Relaxed structures from a DFT study of an ordered monolayer of the aminosilane C10H17NSi (O-H* + R-SiMe2(NMe2) → O-SiMe2R* + HNMe2, R = phenyl) on α-quartz SiO2(0001) with 9.7 geminal silanols per nm²

They can include metastable forms, forms that only their symmetry keeps from distorting, and reference structures, such as a clean host or a free molecule. Many lattices were held, and may come from another functional. Learned potentials proposed many of the starting structures, and made any amorphous part.

A slab (16 C, 32 H, 36 O and 17 Si atoms), relaxed in rev-vdW-DF2 with the first 24 atoms held:
101
Lattice="-8.2789 -1.5933 0 5.5193 -6.3731 0 0 0 36" pbc="T T F"
H -2.756 -7.263 1.009
O -2.461 -6.338 1
H 0.924 -4.077 1.009
O 1.218 -3.152 1
H -3.676 -2.483 1.009
O -3.381 -1.558 1
H -0.725 -6.367 1.192
H -5.324 -4.774 1.192
H -1.645 -1.588 1.192
O 0.182 -6.099 1.441
O -4.417 -4.506 1.441
O -0.738 -1.32 1.441
Si 1.347 -6.998 2.098
Si -3.253 -5.405 2.098
Si 0.427 -2.218 2.098
O 2.318 -5.86 2.697
O -2.282 -4.266 2.697
O -6.881 -2.673 2.697
O -3.629 -6.429 3.291
O 0.051 -3.242 3.291
O -4.549 -1.649 3.291
Si 3.385 -5.634 3.89
Si -1.215 -4.04 3.89
Si -5.814 -2.447 3.89
O -0.695 -5.461 4.489
O -5.319 -3.884 4.459
O -1.658 -0.67 4.539
O 2.644 -4.807 5.088
O -1.899 -3.193 5.112
O -6.488 -1.642 5.123
Si -1.019 -6.501 5.701
Si 2.614 -3.302 5.687
Si -1.935 -1.702 5.776
O -2.536 -6.29 6.245
O 1.177 -2.999 6.367
O -3.379 -1.462 6.497
O 0.055 -6.3 6.905
O -4.558 -4.695 6.856
O -0.796 -1.456 6.923
Si -3.218 -5.393 7.416
Si 1.36 -6.945 7.632
Si 0.498 -2.172 7.599
O -2.181 -4.228 7.859
O 2.329 -5.752 8.191
O -6.755 -2.716 8.305
O -3.534 -6.337 8.708
O 0.086 -3.207 8.791
O -4.564 -1.479 8.932
Si -1.223 -4.078 9.168
Si 3.521 -5.643 9.309
Si -5.667 -2.534 9.518
O -0.63 -5.512 9.674
O -1.342 -0.688 9.707
O -4.738 -3.849 9.855
H -1.812 -1.531 9.928
H -1.268 -6.191 9.96
H -5.092 -4.713 10.193
H -3.077 -3.455 10.249
O -2.1 -3.247 10.297
O 2.989 -4.79 10.622
O -6.364 -2.057 10.911
H 0.096 -4.076 11.448
H -2.711 -5.947 11.492
H -3.011 -1.156 11.602
H -0.595 -1.819 11.719
H 0.826 -7.023 11.779
H -1.037 -5.66 12.034
Si 2.279 -5.092 12.128
H 1.25 -2.912 12.125
C 1.834 -6.903 12.197
C -1.954 -6.218 12.246
C 0.844 -3.929 12.23
Si -7.163 -1.67 12.35
H -1.271 -0.35 12.418
C -0.454 -1.071 12.5
H -4.682 -4.092 12.613
H -2.323 -5.875 13.217
H 0.339 -3.981 13.209
H -3.685 -0.928 13.22
C -4.435 -4.731 13.469
C 3.394 -4.471 13.513
H -0.547 -1.555 13.482
H -0.024 -6.209 14.101
C -6.318 -1.863 14.052
H -3.301 -3.158 14.417
C -3.64 -4.196 14.482
H 1.224 -2.27 14.456
C 3.737 -5.238 14.641
C -0.193 -7.125 14.672
H 3.4 -6.276 14.72
C -6.574 -2.976 14.873
C -3.284 -4.987 15.577
C -3.743 -6.304 15.66
C 0.17 -7.134 16.019
C -6.232 -2.993 16.227
H -2.652 -4.576 16.368
H -3.462 -6.93 16.51
H 0.64 -6.25 16.46
H 1.838 -2.289 16.826
C -5.611 -1.886 16.805
H -5.34 -1.895 17.864

A slab (16 C, 32 H, 36 O and 17 Si atoms), relaxed in rev-vdW-DF2 with the first 24 atoms held:
101
Lattice="-8.2789 -1.5933 0 5.5193 -6.3731 0 0 0 36" pbc="T T F"
H -2.756 -7.263 1.009
O -2.461 -6.338 1
H 0.924 -4.077 1.009
O 1.218 -3.152 1
H -3.676 -2.483 1.009
O -3.381 -1.558 1
H -0.725 -6.367 1.192
H -5.324 -4.774 1.192
H -1.645 -1.588 1.192
O 0.182 -6.099 1.441
O -4.417 -4.506 1.441
O -0.738 -1.32 1.441
Si 1.347 -6.998 2.098
Si -3.253 -5.405 2.098
Si 0.427 -2.218 2.098
O 2.318 -5.86 2.697
O -2.282 -4.266 2.697
O -6.881 -2.673 2.697
O -3.629 -6.429 3.291
O 0.051 -3.242 3.291
O -4.549 -1.649 3.291
Si 3.385 -5.634 3.89
Si -1.215 -4.04 3.89
Si -5.814 -2.447 3.89
O -0.707 -5.456 4.504
O -5.298 -3.864 4.498
O -1.664 -0.702 4.478
O 2.725 -4.819 5.128
O -1.942 -3.232 5.102
O -6.521 -1.597 5.102
Si -1.009 -6.47 5.746
Si 2.659 -3.308 5.713
Si -1.997 -1.725 5.7
O 1.141 -3.109 6.26
O -3.452 -1.496 6.371
O -2.437 -6.139 6.454
O 0.126 -6.264 6.895
O -4.552 -4.675 6.923
O -0.889 -1.517 6.872
Si 0.446 -2.228 7.436
Si 1.386 -7.014 7.585
Si -3.231 -5.317 7.625
O -6.796 -2.669 7.912
O 2.448 -5.966 8.223
O -2.334 -4.132 8.321
O 0.117 -3.17 8.722
O -3.63 -6.348 8.824
O -4.557 -1.619 8.82
Si -5.85 -2.508 9.229
Si 3.493 -5.718 9.445
Si -1.074 -4.068 9.379
O -0.451 -5.532 9.64
O -5.215 -3.9 9.781
H -0.932 -6.336 9.957
O -1.157 -0.636 9.979
H 2.508 -3.057 10.068
H -7.723 -1.879 10.283
H -1.491 -1.5 10.327
O -6.747 -1.686 10.351
O 2.727 -5.022 10.702
H -3.504 -5.236 10.777
O -1.433 -3.271 10.797
H 0.687 -6.806 11.479
H 0.844 -2.747 11.614
H -4.153 -2.319 11.603
H -2.357 -6.222 11.737
C -3.032 -5.356 11.756
H -0.365 -5.542 12.089
Si 2.01 -4.881 12.211
Si -2.263 -3.757 12.21
C 0.577 -6.059 12.268
H -5.84 -4.02 12.35
C 1.551 -3.073 12.395
H -3.811 -5.556 12.497
C -3.505 -2.416 12.483
H -3.008 -1.452 12.668
H 4.766 -6.348 12.856
H 0.525 -6.57 13.239
H 1.056 -2.907 13.363
H -4.132 -2.631 13.364
C 3.083 -5.29 13.722
C 4.31 -5.969 13.777
H -1.558 -6.128 13.929
C -1.433 -3.968 13.906
H -1.337 -1.856 14.329
C -1.331 -5.234 14.507
C -1.201 -2.857 14.731
C 2.538 -4.841 14.943
C 4.987 -6.145 14.985
H 1.573 -4.327 14.959
H -7.849 -1.886 14.993
C -0.959 -5.385 15.844
C -0.827 -2.992 16.069
C 4.438 -5.676 16.178
C 3.199 -5.034 16.156
H -0.878 -6.386 16.275
C -0.695 -4.264 16.63
H -0.659 -2.1 16.677
H 4.975 -5.803 17.121
H 2.75 -4.669 17.083
H -0.405 -4.38 17.678

A slab (16 C, 32 H, 36 O and 17 Si atoms), relaxed in rev-vdW-DF2 with the first 24 atoms held:
101
Lattice="-8.2789 -1.5933 0 5.5193 -6.3731 0 0 0 36" pbc="T T F"
H -2.756 -7.263 1.009
O -2.461 -6.338 1
H 0.924 -4.077 1.009
O 1.218 -3.152 1
H -3.676 -2.483 1.009
O -3.381 -1.558 1
H -0.725 -6.367 1.192
H -5.324 -4.774 1.192
H -1.645 -1.588 1.192
O 0.182 -6.099 1.441
O -4.417 -4.506 1.441
O -0.738 -1.32 1.441
Si 1.347 -6.998 2.098
Si -3.253 -5.405 2.098
Si 0.427 -2.218 2.098
O 2.318 -5.86 2.697
O -2.282 -4.266 2.697
O -6.881 -2.673 2.697
O -3.629 -6.429 3.291
O 0.051 -3.242 3.291
O -4.549 -1.649 3.291
Si 3.385 -5.634 3.89
Si -1.215 -4.04 3.89
Si -5.814 -2.447 3.89
O -1.647 -0.71 4.441
O -0.689 -5.452 4.494
O -5.394 -3.887 4.514
O -1.927 -3.245 5.107
O -6.488 -1.585 5.112
O 2.74 -4.828 5.15
Si -1.951 -1.728 5.671
Si -0.943 -6.458 5.752
Si 2.654 -3.32 5.758
O -3.413 -1.521 6.324
O -2.364 -6.147 6.489
O 1.191 -3.209 6.481
O -0.816 -1.501 6.802
O 0.235 -6.23 6.858
O -4.47 -4.606 6.865
Si 1.484 -7.017 7.544
Si 0.445 -2.195 7.526
Si -3.161 -5.241 7.587
O -6.777 -2.634 7.929
O 2.674 -6.104 8.174
O -2.209 -4.098 8.258
O -4.52 -1.589 8.766
O -3.634 -6.138 8.854
O -0.038 -2.885 8.929
Si -5.861 -2.362 9.248
Si 3.437 -5.44 9.457
Si -1.089 -4.029 9.457
O -0.136 -5.362 9.561
H -0.567 -6.221 9.87
H 1.352 -4.88 10.039
O -5.362 -3.639 10.073
H -2.181 -7.728 10.201
O -1.192 -7.645 10.162
H 2.513 -2.951 10.164
O 2.288 -4.584 10.269
O 4.28 -6.356 10.522
O -1.691 -3.75 10.941
H -3.333 -2.039 10.861
H 0.362 -2.241 11.079
H 1.71 -6.845 11.55
H -3.971 -5.759 11.732
C -3.234 -1.395 11.74
H -4.372 -4.068 12.039
C 0.157 -1.744 12.03
Si -1.474 -0.819 12.001
H -0.83 -6.664 12.078
H -7.334 -2.578 12.167
H 0.285 -5.329 12.434
C -3.788 -4.921 12.413
Si -1.999 -4.455 12.464
H -3.702 -1.885 12.601
C -0.69 -5.773 12.701
H 0.266 -2.462 12.844
H -4.158 -5.203 13.406
C 4.03 -6.205 13.615
H 1.882 -5.93 13.662
H -0.648 -6.077 13.757
H -7.636 -1.579 13.98
C -1.825 -3.435 14.073
C 2.825 -5.747 14.179
H 0.298 -3.81 14.341
H -3.946 -3.009 14.267
C -3.072 -7.578 14.353
C -2.962 -2.946 14.742
C -0.611 -3.396 14.787
C 2.801 -5.061 15.395
C -3.083 -6.877 15.561
H 1.848 -4.726 15.813
C -2.885 -2.387 16.019
H -2.147 -6.697 16.098
C 3.991 -4.81 16.081
C -0.52 -2.838 16.062
H -3.788 -1.999 16.497
H 0.445 -2.804 16.574
C -1.659 -2.317 16.679
H -4.3 -5.849 17.023
H -1.591 -1.864 17.671

A slab (16 C, 36 H, 48 O and 22 Si atoms), relaxed in rev-vdW-DF2 with the first 32 atoms held:
122
Lattice="1.8398 -9.5597 0 8.2789 1.5933 0 0 0 36" pbc="T T F"
H 1.844 -8.857 1.009
O 2.138 -7.931 1
H 5.523 -5.67 1.009
O 5.818 -4.745 1
H 0.924 -4.077 1.009
O 1.219 -3.152 1
H 4.603 -0.89 1.009
O 4.898 0.035 1
H 3.874 -7.961 1.192
H 7.554 -4.774 1.192
H 2.955 -3.181 1.192
H 6.634 0.006 1.192
O 4.781 -7.693 1.441
O 8.461 -4.506 1.441
O 3.861 -2.913 1.441
O 7.541 0.274 1.441
Si 5.946 -8.591 2.098
Si 1.347 -6.998 2.098
Si 5.026 -3.811 2.098
Si 0.427 -2.218 2.098
O 6.917 -7.453 2.697
O 2.318 -5.86 2.697
O 5.997 -2.673 2.697
O 1.398 -1.08 2.697
O 9.25 -6.429 3.291
O 4.65 -4.835 3.291
O 8.33 -1.649 3.291
O 3.73 -0.056 3.291
Si 7.984 -7.227 3.89
Si 3.385 -5.634 3.89
Si 7.064 -2.447 3.89
Si 2.465 -0.854 3.89
O 3.874 -7.055 4.509
O 7.537 -3.88 4.494
O 2.964 -2.277 4.496
O 6.643 0.904 4.476
O 7.273 -6.43 5.107
O 2.671 -4.798 5.098
O 6.392 -1.601 5.126
O 1.787 -0.037 5.121
Si 3.563 -8.093 5.728
Si 7.203 -4.925 5.698
Si 2.656 -3.3 5.728
Si 6.358 -0.087 5.736
O 2.058 -7.909 6.324
O 5.709 -4.743 6.301
O 1.211 -3.02 6.419
O 4.922 0.207 6.447
O 4.654 -7.864 6.917
O 8.293 -4.722 6.887
O 3.78 -3.096 6.89
O 7.495 0.192 6.873
Si 1.351 -7.01 7.482
Si 5.071 -3.858 7.511
Si 5.993 -8.484 7.602
Si 0.505 -2.097 7.567
O 2.394 -5.85 7.932
O 6.199 -2.809 8.014
O 6.923 -7.293 8.22
O 1.541 -1.007 8.189
O 9.279 -6.295 8.812
O 4.665 -4.796 8.787
O 8.307 -1.404 8.832
O 3.79 0.122 8.873
Si 3.346 -5.64 9.239
Si 7.105 -2.386 9.302
Si 7.999 -7.104 9.445
Si 2.625 -0.876 9.411
O 3.44 -2.252 9.776
O 3.908 -7.014 9.899
O 7.96 -3.589 9.999
H 2.984 -3.108 10.03
H 6.29 0.208 10.146
O 6.739 1.086 10.071
H 3.361 -7.781 10.162
H 1.488 -4.801 10.205
H 7.611 -4.494 10.224
H 5.134 -1.823 10.191
O 2.475 -4.685 10.281
O 6.091 -1.584 10.325
O 7.396 -6.118 10.63
O 1.939 -0.277 10.761
H 7.776 -0.531 11.724
H 5.093 -4.507 11.758
H 0.969 -3.137 11.808
H 1.195 -6.185 11.851
H 4.379 -6.123 12.01
H 6.212 -8.563 12.145
H 4.103 -2.283 12.056
H 9.871 -7.003 12.214
Si 6.861 -6.186 12.244
Si 1.482 -0.749 12.321
C 8.716 -0.696 12.266
C 5.158 -5.432 12.356
C 6.871 -7.962 12.794
H 6.036 1.151 12.764
C 9.129 -4.449 12.876
C 2.368 -8.844 12.954
H 3.008 -7.957 13.084
C 4.068 -1.855 13.059
C 7.967 -5.099 13.316
H 2.485 -4.714 13.341
H 8.47 -1 13.297
H 4.947 -5.156 13.402
C 2.962 -1.075 13.443
H 6 -2.667 13.588
C 1.595 -5.22 13.722
H 6.487 -8.052 13.823
H 1.856 -9.034 13.91
C 5.138 -2.085 13.925
C 7.582 -4.901 14.657
C 2.95 -0.571 14.758
H 6.679 -5.383 15.047
C 1.194 -5.036 15.047
H 2.11 0.039 15.103
C 5.106 -1.569 15.222
C 8.326 -4.089 15.515
C 4.003 -0.823 15.642
H 1.773 -4.388 15.709
H 5.942 -1.752 15.903
H 8.005 -3.956 16.552
H 3.968 -0.424 16.659

A slab (16 C, 36 H, 48 O and 22 Si atoms), relaxed in rev-vdW-DF2 with the first 32 atoms held:
122
Lattice="-1.8398 9.5597 0 -9.1988 3.1866 0 0 0 36" pbc="T T F"
H -4.596 2.296 1.009
O -4.301 3.221 1
H -9.195 3.89 1.009
O -8.9 4.815 1
H -5.516 7.076 1.009
O -5.221 8.001 1
H -10.115 8.669 1.009
O -9.82 9.595 1
H -2.565 3.192 1.192
H -7.164 4.786 1.192
H -3.485 7.972 1.192
H -8.084 9.565 1.192
O -1.658 3.46 1.441
O -6.257 5.053 1.441
O -2.578 8.24 1.441
O -7.177 9.833 1.441
Si -0.493 2.562 2.098
Si -5.092 4.155 2.098
Si -1.413 7.341 2.098
Si -6.012 8.935 2.098
O -4.122 5.293 2.697
O -8.721 6.887 2.697
O -5.041 10.073 2.697
O -9.641 11.666 2.697
O -0.869 1.538 3.291
O -5.468 3.131 3.291
O -1.789 6.317 3.291
O -6.388 7.911 3.291
Si -2.135 0.739 3.89
Si -6.734 2.333 3.89
Si -3.054 5.519 3.89
Si -7.654 7.112 3.89
O -2.577 4.092 4.492
O -7.134 5.697 4.503
O -3.5 8.869 4.493
O -8.088 10.46 4.491
O -2.835 1.573 5.112
O -7.387 3.159 5.123
O -3.773 6.34 5.107
O -8.362 7.93 5.105
Si -2.859 3.077 5.734
Si -7.422 4.663 5.73
Si -3.838 7.846 5.715
Si -8.427 9.434 5.711
O -8.923 4.845 6.33
O -9.923 9.654 6.314
O -5.308 8.104 6.366
O -4.285 3.343 6.465
O -1.7 3.317 6.85
O -6.321 4.907 6.912
O -2.741 8.061 6.896
O -7.349 9.658 6.916
Si -9.6 5.772 7.481
Si -6.008 8.994 7.545
Si -10.597 10.564 7.49
Si -5.035 4.211 7.632
O -8.5 6.845 7.989
O -9.54 11.697 7.964
O -4.984 10.152 8.062
O -4.03 5.315 8.292
O -0.843 1.691 8.77
O -1.751 6.499 8.815
O -5.5 3.265 8.869
O -6.357 8.094 8.861
Si -2.114 0.826 9.3
Si -6.799 2.387 9.308
Si -7.612 7.155 9.33
Si -2.902 5.537 9.454
O -2.058 4.206 9.898
O -3.234 9.037 9.88
O -8.059 10.636 10.044
H -2.474 3.337 10.144
O -6.963 5.887 10.087
H -3.677 8.203 10.142
H -8.429 9.714 10.085
H -7.367 4.984 10.192
H -8.675 3.115 10.327
O -7.712 3.327 10.327
H -9.555 7.78 10.255
O -8.598 8.053 10.311
O -2.86 1.709 10.465
O -3.538 6.251 10.776
H -0.511 2.24 11.537
H -5.587 8.681 11.663
H -4.388 3.844 11.864
H -7.115 9.493 12.047
Si -3.408 1.557 12.062
H -5.652 2.602 12.063
H -1.598 8.07 12.275
H -9.718 8.925 12.258
H -3.133 8.965 12.31
C -6.048 9.45 12.3
C -4.646 2.91 12.384
H -5.918 6.627 12.372
Si -3.438 6.462 12.457
C -0.597 1.914 12.579
C -2.608 8.1 12.719
H -7.66 5.095 12.848
C -1.863 1.654 13.131
C -5.181 6.326 13.128
C -10.109 8.546 13.206
C -8.628 4.913 13.318
H -5.941 9.119 13.345
H -5.414 5.293 13.42
H -4.673 3.124 13.465
C -2.294 5.362 13.454
H -2.477 8.26 13.801
H -8.134 8.077 13.933
H -5.305 6.967 14.017
C -9.202 8.093 14.163
C -1.916 1.256 14.48
C -8.703 4.482 14.642
C -2.732 4.902 14.709
H -2.884 1.052 14.953
H -3.799 4.906 14.953
C -0.753 1.082 15.231
H -7.789 4.319 15.219
C -9.659 7.661 15.409
C -1.828 4.469 15.68
H -8.948 7.313 16.162
H -0.82 0.76 16.273
H -2.193 4.124 16.651

A slab (16 C, 36 H, 48 O and 22 Si atoms), relaxed in rev-vdW-DF2 with the first 32 atoms held:
122
Lattice="1.8398 -9.5597 0 8.2789 1.5933 0 0 0 36" pbc="T T F"
H 1.844 -8.857 1.009
O 2.138 -7.931 1
H 5.523 -5.67 1.009
O 5.818 -4.745 1
H 0.924 -4.077 1.009
O 1.219 -3.152 1
H 4.603 -0.89 1.009
O 4.898 0.035 1
H 3.874 -7.961 1.192
H 7.554 -4.774 1.192
H 2.955 -3.181 1.192
H 6.634 0.006 1.192
O 4.781 -7.693 1.441
O 8.461 -4.506 1.441
O 3.861 -2.913 1.441
O 7.541 0.274 1.441
Si 5.946 -8.591 2.098
Si 1.347 -6.998 2.098
Si 5.026 -3.811 2.098
Si 0.427 -2.218 2.098
O 6.917 -7.453 2.697
O 2.318 -5.86 2.697
O 5.997 -2.673 2.697
O 1.398 -1.08 2.697
O 9.25 -6.429 3.291
O 4.65 -4.835 3.291
O 8.33 -1.649 3.291
O 3.73 -0.056 3.291
Si 7.984 -7.227 3.89
Si 3.385 -5.634 3.89
Si 7.064 -2.447 3.89
Si 2.465 -0.854 3.89
O 3.88 -7.041 4.54
O 7.575 -3.881 4.458
O 2.941 -2.282 4.486
O 6.643 0.909 4.504
O 7.298 -6.421 5.116
O 2.647 -4.804 5.087
O 6.381 -1.618 5.116
O 1.771 -0.016 5.115
Si 7.23 -4.903 5.675
Si 2.615 -3.306 5.71
Si 6.347 -0.115 5.738
Si 3.568 -8.08 5.76
O 5.72 -4.695 6.223
O 2.1 -7.821 6.426
O 1.167 -3.042 6.395
O 4.892 0.137 6.418
O 4.675 -7.907 6.947
O 8.292 -4.659 6.881
O 3.739 -3.089 6.859
O 7.442 0.112 6.924
Si 5.062 -3.826 7.427
Si 1.354 -6.883 7.54
Si 6.001 -8.578 7.603
Si 0.464 -2.187 7.592
O 6.121 -2.695 7.908
O 2.343 -5.723 8.061
O 6.965 -7.432 8.238
O 1.472 -1.1 8.229
O 4.714 -4.775 8.7
O 9.194 -6.178 8.848
O 8.307 -1.582 8.828
O 3.767 -0.032 8.848
Si 3.215 -5.092 9.308
Si 6.938 -2.366 9.274
H 2.407 -8.404 9.476
Si 8.028 -7.167 9.459
Si 2.259 -0.364 9.452
O 3.36 -8.489 9.73
H 1.619 -3.549 9.683
H 5.118 -1.091 9.745
O 2.592 -3.663 9.752
O 7.061 1.104 9.92
O 7.468 -3.62 10.144
O 5.996 -1.317 10.138
H 6.644 0.226 10.138
H 7.019 -4.48 10.284
H 3.519 -7.008 10.429
O 3.326 -6.05 10.599
O 7.275 -6.447 10.718
O 2.447 -1.15 10.833
H 9.362 -4.875 11.65
H 4.478 -2.772 11.609
H 0.921 -3.74 11.841
H 7.963 -0.853 11.777
H 4.915 0.309 12.119
C 0.576 -2.809 12.311
Si 7.086 -6.78 12.382
Si 1.896 -1.492 12.384
H 2.328 -9.006 12.46
H 4.619 -7.072 12.503
H 5.042 -5.352 12.548
H 6.597 0.675 12.594
C 9.28 -4.921 12.739
C 4.525 -2.596 12.687
C 5.548 0.97 12.734
C 5.351 -6.35 12.887
H 6.562 -3.308 12.853
H 2.65 -5.152 13.011
C 1.178 0.051 13.155
C 8.297 -5.72 13.341
C 3.415 -2.035 13.339
H 8.536 -1.47 13.336
H 3.794 -8.785 13.444
C 5.695 -2.904 13.384
C 1.892 -5.76 13.508
H 5.284 0.765 13.787
H 5.289 -6.36 13.989
H 0.6 -0.197 14.061
C 8.238 -5.743 14.75
C 3.502 -1.827 14.728
C 5.763 -2.69 14.762
C 1.815 -5.791 14.9
H 7.487 -6.356 15.259
H 6.678 -2.939 15.307
H 2.66 -1.382 15.269
C 4.66 -2.159 15.436
H 2.511 -5.196 15.498
C 9.126 -4.993 15.522
H 4.706 -1.989 16.515
H 9.063 -5.028 16.613

A slab (16 C, 40 H, 60 O and 27 Si atoms), relaxed in rev-vdW-DF2 with the first 40 atoms held:
143
Lattice="6.4392 -11.153 0 8.2789 1.5933 0 0 0 36" pbc="T T F"
H 6.443 -10.45 1.009
O 6.738 -9.525 1
H 10.122 -7.263 1.009
O 10.417 -6.338 1
H 5.523 -5.67 1.009
O 5.818 -4.745 1
H 9.203 -2.483 1.009
O 9.497 -1.558 1
H 4.603 -0.89 1.009
O 4.898 0.035 1
H 8.474 -9.554 1.192
H 12.153 -6.367 1.192
H 7.554 -4.774 1.192
H 2.955 -3.181 1.192
H 6.634 0.006 1.192
O 9.381 -9.286 1.441
O 4.781 -7.693 1.441
O 8.461 -4.506 1.441
O 3.861 -2.913 1.441
O 7.541 0.274 1.441
Si 10.546 -10.185 2.098
Si 5.946 -8.591 2.098
Si 9.626 -5.405 2.098
Si 5.026 -3.812 2.098
Si 8.706 -0.625 2.098
O 11.517 -9.046 2.697
O 6.917 -7.453 2.697
O 10.597 -4.266 2.697
O 5.997 -2.673 2.697
O 1.398 -1.08 2.697
O 5.57 -9.615 3.291
O 9.25 -6.429 3.291
O 4.65 -4.835 3.291
O 8.33 -1.649 3.291
O 3.73 -0.056 3.291
Si 12.584 -8.82 3.89
Si 7.984 -7.227 3.89
Si 3.385 -5.634 3.89
Si 7.064 -2.447 3.89
Si 2.465 -0.854 3.89
O 8.469 -8.662 4.483
O 12.155 -5.459 4.505
O 7.553 -3.878 4.484
O 2.939 -2.29 4.483
O 6.643 0.915 4.51
O 11.877 -7.981 5.105
O 7.321 -6.404 5.128
O 10.951 -3.216 5.11
O 6.385 -1.624 5.114
O 1.773 -0.046 5.117
Si 8.156 -9.69 5.706
Si 11.861 -6.483 5.74
Si 7.271 -4.893 5.726
Si 2.629 -3.302 5.721
Si 6.331 -0.123 5.728
O 6.673 -9.497 6.336
O 4.832 0.076 6.328
O 5.789 -4.696 6.374
O 9.461 -1.45 6.418
O 10.421 -6.208 6.451
O 9.26 -9.464 6.883
O 4.722 -7.856 6.883
O 8.392 -4.613 6.878
O 3.76 -3.071 6.866
O 7.421 0.108 6.922
Si 10.586 -10.169 7.493
Si 6.017 -8.593 7.523
Si 5.087 -3.748 7.499
Si 9.698 -5.277 7.583
Si 8.737 -0.575 7.593
O 11.656 -9.056 7.987
O 7.135 -7.529 8.032
O 6.134 -2.603 7.969
O 10.729 -4.161 8.176
O 1.474 -1.039 8.18
O 5.604 -9.496 8.814
O 4.696 -4.581 8.846
O 3.759 0.093 8.801
O 9.237 -6.151 8.876
O 8.329 -1.488 8.881
Si 12.585 -8.765 9.301
Si 8.035 -7.142 9.337
Si 7.038 -2.385 9.318
Si 3.528 -5.578 9.398
Si 2.501 -0.746 9.411
O 4.355 -6.925 9.82
O 8.884 -8.36 10.025
O 7.638 -3.717 9.993
H 12.189 -6.197 10.065
O 3.224 -2.05 10.091
H 6.348 0.187 10.149
O 6.726 1.106 10.085
H 8.519 -9.268 10.186
H 7.212 -4.595 10.15
H 10.725 -7.951 10.304
O 11.699 -7.765 10.287
H 6.069 -6.593 10.274
H 2.804 -2.905 10.332
O 7.032 -6.36 10.391
H 5.169 -1.713 10.412
O 6.125 -1.469 10.359
O 1.776 0.202 10.533
O 11.103 -3.308 10.712
H 4.246 0.523 11.477
H 13.872 -8.105 11.814
H 5.19 -3.784 11.865
H 8.092 -0.137 11.997
H 6.954 -8.573 12.113
Si 1.321 0.231 12.165
H 11.261 -6.187 12.302
H 8.618 -4.557 12.274
C 6.515 -9.546 12.39
Si 10.934 -3.685 12.362
C 10.559 -10.345 12.526
H 1.461 -2.207 12.533
H 4.531 -6.935 12.577
H 8.603 -2.805 12.563
C 8.946 0.142 12.633
H 12.635 -9.814 12.721
C 11.731 -5.322 12.796
C 9.126 -3.74 12.809
C 4.78 -3.416 12.812
C 9.295 -10.432 13.13
H 6.424 -2.054 13.117
C 11.672 -9.878 13.228
C 3.554 -3.917 13.286
H 6.232 -9.478 13.455
C 5.49 -2.447 13.523
H 8.617 0.129 13.686
H 11.611 -5.46 13.885
H 9.015 -3.926 13.891
C 9.188 -10.045 14.48
C 3.072 -3.423 14.513
C 11.539 -9.487 14.561
C 4.992 -1.97 14.736
H 10.398 -2.191 14.911
H 8.219 -10.094 14.989
H 12.405 -9.105 15.11
C 10.294 -9.577 15.19
C 3.783 -2.46 15.232
H 5.537 -1.2 15.285
H 10.184 -9.271 16.233
H 3.387 -2.082 16.178
